Relaxed crystal structures

LiScSn (F-43m), relaxed in r2SCAN:
{"group": "F-43m", "cell": {"a": 6.304}, "sites": [["Sc", "4a", 0, 0, 0], ["Li", "4c", 0.25, 0.25, 0.25], ["Sn", "4b", 0.5, 0.5, 0.5]]}

LiScSn (F-43m), relaxed in r2SCAN:
{"group": "F-43m", "cell": {"a": 6.704}, "sites": [["Sc", "4a", 0, 0, 0], ["Sn", "4c", 0.25, 0.25, 0.25], ["Li", "4b", 0.5, 0.5, 0.5]]}

ScAgSn (F-43m), relaxed in r2SCAN:
{"group": "F-43m", "cell": {"a": 6.48}, "sites": [["Sc", "4a", 0, 0, 0], ["Ag", "4c", 0.25, 0.25, 0.25], ["Sn", "4b", 0.5, 0.5, 0.5]]}

ScZnIn (F-43m), relaxed in SCAN:
{"group": "F-43m", "cell": {"a": 6.308}, "sites": [["Sc", "4a", 0, 0, 0], ["Zn", "4c", 0.25, 0.25, 0.25], ["In", "4b", 0.5, 0.5, 0.5]]}

ScZnIn (F-43m), relaxed in r2SCAN:
{"group": "F-43m", "cell": {"a": 6.343}, "sites": [["Sc", "4a", 0, 0, 0], ["Zn", "4c", 0.25, 0.25, 0.25], ["In", "4b", 0.5, 0.5, 0.5]]}

ScHgIn (P63/mmc), relaxed in r2SCAN:
{"group": "P6_3/mmc", "cell": {"a": 4.798, "c": 6.619}, "sites": [["Sc", "2a", 0, 0, 0], ["Hg", "2c", "1/3", "2/3", 0.25], ["In", "2d", "1/3", "2/3", 0.75]]}

ScAuGe (F-43m), relaxed in SCAN:
{"group": "F-43m", "cell": {"a": 6.185}, "sites": [["Sc", "4a", 0, 0, 0], ["Au", "4c", 0.25, 0.25, 0.25], ["Ge", "4b", 0.5, 0.5, 0.5]]}

ScAgPb (P63/mmc), relaxed in r2SCAN:
{"group": "P6_3/mmc", "cell": {"a": 4.803, "c": 6.618}, "sites": [["Sc", "2a", 0, 0, 0], ["Ag", "2c", "1/3", "2/3", 0.25], ["Pb", "2d", "1/3", "2/3", 0.75]]}

ScHgAl (F-43m), relaxed in SCAN:
{"group": "F-43m", "cell": {"a": 6.373}, "sites": [["Sc", "4a", 0, 0, 0], ["Hg", "4c", 0.25, 0.25, 0.25], ["Al", "4b", 0.5, 0.5, 0.5]]}

ScHgAl (P63/mmc), relaxed in r2SCAN:
{"group": "P6_3/mmc", "cell": {"a": 4.539, "c": 6.594}, "sites": [["Sc", "2a", 0, 0, 0], ["Hg", "2c", "1/3", "2/3", 0.25], ["Al", "2d", "1/3", "2/3", 0.75]]}

ScAuSi (F-43m), relaxed in r2SCANh:
{"group": "F-43m", "cell": {"a": 6.145}, "sites": [["Sc", "4a", 0, 0, 0], ["Au", "4c", 0.25, 0.25, 0.25], ["Si", "4b", 0.5, 0.5, 0.5]]}

ScAuSi (P63/mmc), relaxed in r2SCAN:
{"group": "P6_3/mmc", "cell": {"a": 4.183, "c": 7.233}, "sites": [["Sc", "2a", 0, 0, 0], ["Au", "2c", "1/3", "2/3", 0.25], ["Si", "2d", "1/3", "2/3", 0.75]]}
